Orthorhombic LiTlCl2 from first principles

LiTlCl2 was derived from LiTlBr2 (Cmcm; itself a constructed crystal) by replacing Br by Cl.

Our DFT code relaxed the cell in r2SCAN, with our DFT code's soft PAW datasets, plane waves to 500 eV, Gaussian smearing of 0.02 eV. A copy was also relaxed with the hybrid HSE06 (our DFT code) and PBEsol (our DFT code).

Computing times, on virtual CPUs of a shared Intel Xeon server
Method | k-points | One run
r2SCAN (our DFT code) | 6×6×3 | 1.7 min on 1 CPU
PBEsol (our DFT code) | 6×6×3 | 46 s on 1 CPU
r2SCAN+rVV10+SOC (our DFT code) | 6×6×3 | 99 s on 2 CPUs
DD-r2SCANH (VASP) | 3×3×2 | not given
HSE06 (our DFT code) | 4×4×2 | 2.8 min on 1 CPU
One run is the wall time to compute the 8-atom cell from scratch, at fixed geometry with those k-points, plus any analysis of its bands, orbitals and charges, which differs between methods. One run of DD-r2SCANH (VASP) leaves out the run for its permittivity. Semilocal runs correct the energies, forces and stresses of HSE06 (our DFT code) for a coarse k-mesh, and a single run's time leaves them out.

Spin-orbit coupling is left out of the properties listed below, though the crystal holds Tl. The HSE06 k-mesh is coarse, which can put its gap about 0.05 eV off.

data_LiTlCl2
_symmetry_space_group_name_H-M 'Cmcm'
_symmetry_Int_Tables_number 63
_cell_length_a 4.037
_cell_length_b 14.347
_cell_length_c 7.101
_cell_angle_alpha 90
_cell_angle_beta 90
_cell_angle_gamma 90
loop_
_atom_site_label
_atom_site_fract_x
_atom_site_fract_y
_atom_site_fract_z
Li1 0 0.1076 0.75
Cl1 0 0 0
Cl2 0 0.3067 0.25
Tl1 0 0.6272 0.25

At 0 K, r2SCAN finds a vibration that is very soft or unstable.

Property | r2SCAN | HSE06 | PBEsol
Band gap (eV) | 3.72 | 4.22 | 3.17
Formation energy (eV/atom) | −1.619 | −1.509 | −1.414
Volume per atom (Å³) | 25.71 | 26.42 | 24.77
Bulk modulus (GPa) | n/a | 21 | n/a
Harmonic-mean electron mass (m_e) | 0.579 | 0.567 | 0.540
Harmonic-mean hole mass (m_e) | 1.08 | 1.04 | 1.02

In r2SCAN the gap is indirect; the valence edge is mainly Cl p and Tl s; the conduction edge is mainly Tl p. The hybrid DD-r2SCANH in the program VASP disagrees on the band gap, giving 5.42 eV. mBEEF in the program VASP has no result, as its relaxation didn't settle in 14 steps.